Relaxed structures: P63/mmc MoTe2(0001) on I-42m Cu2ZnSiTe4(001)

10 cells of MoTe2(0001) on 3 of Cu2ZnSiTe4(001), with [1-100] along [100]; the film is strained by +0.7% and −3.1% in the plane and +1.2% along its normal. The learned potential PET-MAD placed the film on the substrate, for up to three pairs of terminations. DFT then relaxed up to 6 Å on each side of the interface, with the rest of the substrate held and the rest of the film rigid, and the same atoms of each slab alone.

The interface (24 Cu, 40 Mo, 12 Si, 128 Te and 12 Zn atoms), relaxed in r2SCAN+rVV10:
216
Lattice="5.952 0 0 0 17.8561 0 0 0 64" pbc="T T F"
Cu 2.96 0.035 7.236
Cu 2.96 5.987 7.236
Cu 2.96 11.939 7.236
Te 4.754 1.608 7.372
Te 1.218 4.357 7.373
Te 4.754 7.56 7.372
Te 1.218 10.309 7.373
Te 4.754 13.512 7.372
Te 1.218 16.261 7.373
Si 5.948 -0.001 8.946
Zn 2.974 2.969 8.874
Si 5.948 5.951 8.946
Zn 2.974 8.921 8.874
Si 5.948 11.903 8.946
Zn 2.974 14.873 8.874
Te 1.46 1.437 10.474
Te 4.487 4.514 10.471
Te 1.46 7.389 10.474
Te 4.487 10.466 10.471
Te 1.46 13.341 10.474
Te 4.487 16.418 10.471
Cu 2.976 0 11.901
Cu 0 2.976 11.901
Cu 2.976 5.952 11.901
Cu 0 8.928 11.901
Cu 2.976 11.904 11.901
Cu 0 14.88 11.901
Te 4.416 1.536 13.326
Te 1.536 4.416 13.326
Te 4.416 7.488 13.326
Te 1.536 10.368 13.326
Te 4.416 13.44 13.326
Te 1.536 16.32 13.326
Zn 0 0 14.863
Si 2.976 2.976 14.863
Zn 0 5.952 14.863
Si 2.976 8.928 14.863
Zn 0 11.904 14.863
Si 2.976 14.88 14.863
Te 1.536 1.536 16.399
Te 4.416 4.416 16.399
Te 1.536 7.488 16.399
Te 4.416 10.368 16.399
Te 1.536 13.44 16.399
Te 4.416 16.32 16.399
Cu 2.976 0 17.824
Cu 0 2.976 17.824
Cu 2.976 5.952 17.824
Cu 0 8.928 17.824
Cu 2.976 11.904 17.824
Cu 0 14.88 17.824
Te 4.512 1.44 19.249
Te 1.44 4.512 19.249
Te 4.512 7.392 19.249
Te 1.44 10.464 19.249
Te 4.512 13.344 19.249
Te 1.44 16.416 19.249
Si 0 0 20.785
Zn 2.976 2.976 20.785
Si 0 5.952 20.785
Zn 2.976 8.928 20.785
Si 0 11.904 20.785
Zn 2.976 14.88 20.785
Te 1.44 1.44 22.321
Te 4.512 4.512 22.321
Te 1.44 7.392 22.321
Te 4.512 10.464 22.321
Te 1.44 13.344 22.321
Te 4.512 16.416 22.321
Cu 2.976 0 23.747
Cu 0 2.976 23.747
Cu 2.976 5.952 23.747
Cu 0 8.928 23.747
Cu 2.976 11.904 23.747
Cu 0 14.88 23.747
Te 4.427 1.533 25.162
Te 1.514 4.418 25.164
Te 4.44 7.485 25.16
Te 1.527 10.373 25.165
Te 4.433 13.428 25.162
Te 1.519 16.334 25.158
Zn 0.012 0.02 26.737
Si 2.966 2.965 26.677
Zn 0.001 5.953 26.747
Si 2.996 8.941 26.675
Zn 5.948 11.894 26.742
Si 2.977 14.884 26.661
Te 4.216 4.537 28.232
Te 1.75 7.36 28.22
Te 1.675 13.343 28.221
Te 4.273 16.441 28.208
Te 1.654 1.464 28.278
Te 4.314 10.437 28.279
Cu 0.1 3.181 29.163
Cu 5.886 8.732 29.156
Cu 0.002 14.901 29.178
Te 5.92 0.648 31.718
Te 2.969 2.442 31.729
Te 0.017 4.194 31.704
Te 2.935 6.02 31.69
Te 5.889 7.856 31.698
Te 2.922 9.613 31.72
Te 5.928 11.4 31.728
Te 2.931 16.736 31.742
Te 2.965 13.163 31.759
Te 5.928 14.946 31.77
Mo 1.972 0.672 33.539
Mo 4.963 2.44 33.529
Mo 2 4.236 33.524
Mo 4.944 6.017 33.481
Mo 1.967 7.808 33.5
Mo 4.93 9.617 33.525
Mo 4.94 16.745 33.545
Mo 1.966 11.381 33.553
Mo 4.953 13.154 33.566
Mo 1.987 14.948 33.56
Te 2.961 2.458 35.344
Te 5.932 4.25 35.312
Te 2.96 6.032 35.314
Te 5.911 7.8 35.3
Te 2.934 9.577 35.339
Te 5.925 0.671 35.351
Te 5.917 11.367 35.364
Te 2.947 13.159 35.372
Te 5.922 14.958 35.357
Te 2.946 16.748 35.361
Te 1.994 0.663 38.851
Te 4.97 2.448 38.851
Te 1.994 4.234 38.851
Te 4.97 6.02 38.851
Te 1.994 7.805 38.851
Te 4.97 9.591 38.851
Te 1.994 11.376 38.851
Te 4.97 13.162 38.851
Te 1.994 14.948 38.851
Te 4.97 16.733 38.851
Mo 5.945 0.662 40.661
Mo 2.969 2.448 40.661
Mo 5.945 4.233 40.661
Mo 2.969 6.019 40.661
Mo 5.945 7.805 40.661
Mo 2.969 9.59 40.661
Mo 5.945 11.376 40.661
Mo 2.969 13.161 40.661
Mo 5.945 14.947 40.661
Mo 2.969 16.733 40.661
Te 1.993 0.663 42.471
Te 4.969 2.448 42.471
Te 1.993 4.234 42.471
Te 4.969 6.02 42.471
Te 1.993 7.805 42.471
Te 4.969 9.591 42.471
Te 1.993 11.377 42.471
Te 4.969 13.162 42.471
Te 1.993 14.948 42.471
Te 4.969 16.733 42.471
Te 5.939 0.665 46.051
Te 2.962 2.451 46.051
Te 5.939 4.236 46.051
Te 2.962 6.022 46.051
Te 5.939 7.807 46.051
Te 2.962 9.593 46.051
Te 5.939 11.379 46.051
Te 2.962 13.164 46.051
Te 5.939 14.95 46.051
Te 2.962 16.735 46.051
Mo 1.987 0.665 47.861
Mo 4.963 2.451 47.861
Mo 1.987 4.237 47.861
Mo 4.963 6.022 47.861
Mo 1.987 7.808 47.861
Mo 4.963 9.594 47.861
Mo 1.987 11.379 47.861
Mo 4.963 13.165 47.861
Mo 1.987 14.95 47.861
Mo 4.963 16.736 47.861
Te 5.94 0.664 49.671
Te 2.964 2.449 49.671
Te 5.94 4.235 49.671
Te 2.964 6.02 49.671
Te 5.94 7.806 49.671
Te 2.964 9.592 49.671
Te 5.94 11.377 49.671
Te 2.964 13.163 49.671
Te 5.94 14.948 49.671
Te 2.964 16.734 49.671
Te 2.016 0.657 53.175
Te 4.992 2.442 53.175
Te 2.016 4.228 53.175
Te 4.992 6.014 53.175
Te 2.016 7.799 53.175
Te 4.992 9.585 53.175
Te 2.016 11.37 53.175
Te 4.992 13.156 53.175
Te 2.016 14.942 53.175
Te 4.992 16.727 53.175
Mo 0.012 0.657 54.984
Mo 2.988 2.442 54.984
Mo 0.012 4.228 54.984
Mo 2.988 6.013 54.984
Mo 0.012 7.799 54.984
Mo 2.988 9.585 54.984
Mo 0.012 11.37 54.984
Mo 2.988 13.156 54.984
Mo 0.012 14.941 54.984
Mo 2.988 16.727 54.984
Te 2.015 0.656 56.788
Te 4.991 2.442 56.788
Te 2.015 4.228 56.788
Te 4.991 6.013 56.788
Te 2.015 7.799 56.788
Te 4.991 9.584 56.788
Te 2.015 11.37 56.788
Te 4.991 13.155 56.788
Te 2.015 14.941 56.788
Te 4.991 16.727 56.788

The strained slab of P63/mmc MoTe2(0001) alone (40 Mo and 80 Te atoms), relaxed in r2SCAN+rVV10:
120
Lattice="5.952 0 0 0 17.8561 0 0 0 38.4" pbc="T T F"
Te 5.938 0.683 6.678
Te 2.962 2.467 6.678
Te 5.938 4.254 6.678
Te 2.962 6.04 6.678
Te 5.938 7.825 6.678
Te 2.962 9.611 6.678
Te 5.938 11.396 6.678
Te 2.962 13.182 6.677
Te 5.938 14.967 6.678
Te 2.962 16.753 6.678
Mo 1.985 0.685 8.483
Mo 4.961 2.471 8.483
Mo 1.985 4.256 8.483
Mo 4.961 6.042 8.483
Mo 1.985 7.828 8.483
Mo 4.961 9.613 8.483
Mo 1.985 11.399 8.483
Mo 4.961 13.184 8.483
Mo 1.985 14.97 8.483
Mo 4.961 16.756 8.483
Te 5.935 0.684 10.292
Te 2.959 2.47 10.291
Te 5.936 4.255 10.292
Te 2.959 6.041 10.291
Te 5.935 7.827 10.292
Te 2.959 9.613 10.292
Te 5.936 11.398 10.292
Te 2.959 13.183 10.292
Te 5.935 14.969 10.292
Te 2.959 16.755 10.292
Te 2.014 0.679 13.786
Te 4.99 2.465 13.786
Te 2.014 4.25 13.786
Te 4.99 6.036 13.786
Te 2.014 7.822 13.786
Te 4.99 9.607 13.786
Te 2.014 11.393 13.786
Te 4.99 13.178 13.786
Te 2.014 14.964 13.786
Te 4.99 16.75 13.786
Mo 0.013 0.678 15.596
Mo 2.989 2.464 15.596
Mo 0.013 4.25 15.596
Mo 2.989 6.035 15.596
Mo 0.013 7.821 15.596
Mo 2.989 9.607 15.596
Mo 0.013 11.392 15.596
Mo 2.989 13.178 15.596
Mo 0.013 14.963 15.596
Mo 2.989 16.749 15.596
Te 2.013 0.679 17.406
Te 4.989 2.465 17.406
Te 2.013 4.25 17.406
Te 4.989 6.036 17.406
Te 2.013 7.822 17.406
Te 4.989 9.607 17.406
Te 2.013 11.393 17.406
Te 4.989 13.178 17.406
Te 2.013 14.964 17.406
Te 4.989 16.75 17.406
Te 0.006 0.681 20.986
Te 2.982 2.467 20.986
Te 0.006 4.252 20.986
Te 2.982 6.038 20.986
Te 0.006 7.824 20.986
Te 2.982 9.609 20.986
Te 0.006 11.395 20.986
Te 2.982 13.18 20.986
Te 0.006 14.966 20.986
Te 2.982 16.752 20.986
Mo 2.007 0.682 22.796
Mo 4.983 2.467 22.796
Mo 2.007 4.253 22.796
Mo 4.983 6.039 22.796
Mo 2.007 7.824 22.796
Mo 4.983 9.61 22.796
Mo 2.007 11.395 22.796
Mo 4.983 13.181 22.796
Mo 2.007 14.967 22.796
Mo 4.983 16.752 22.796
Te 0.008 0.68 24.606
Te 2.984 2.466 24.606
Te 0.008 4.251 24.606
Te 2.984 6.037 24.606
Te 0.008 7.822 24.606
Te 2.984 9.608 24.606
Te 0.008 11.394 24.606
Te 2.984 13.179 24.606
Te 0.008 14.965 24.606
Te 2.984 16.75 24.606
Te 2.036 0.673 28.11
Te 5.012 2.459 28.11
Te 2.036 4.244 28.11
Te 5.012 6.03 28.11
Te 2.036 7.816 28.11
Te 5.012 9.601 28.11
Te 2.036 11.387 28.11
Te 5.012 13.172 28.11
Te 2.036 14.958 28.11
Te 5.012 16.744 28.11
Mo 0.032 0.673 29.919
Mo 3.008 2.458 29.919
Mo 0.032 4.244 29.919
Mo 3.008 6.03 29.919
Mo 0.032 7.815 29.919
Mo 3.008 9.601 29.919
Mo 0.032 11.387 29.919
Mo 3.008 13.172 29.919
Mo 0.032 14.958 29.919
Mo 3.008 16.743 29.919
Te 2.035 0.673 31.723
Te 5.011 2.458 31.723
Te 2.035 4.244 31.723
Te 5.011 6.029 31.723
Te 2.035 7.815 31.723
Te 5.011 9.601 31.723
Te 2.035 11.386 31.723
Te 5.011 13.172 31.723
Te 2.035 14.957 31.723
Te 5.011 16.743 31.723
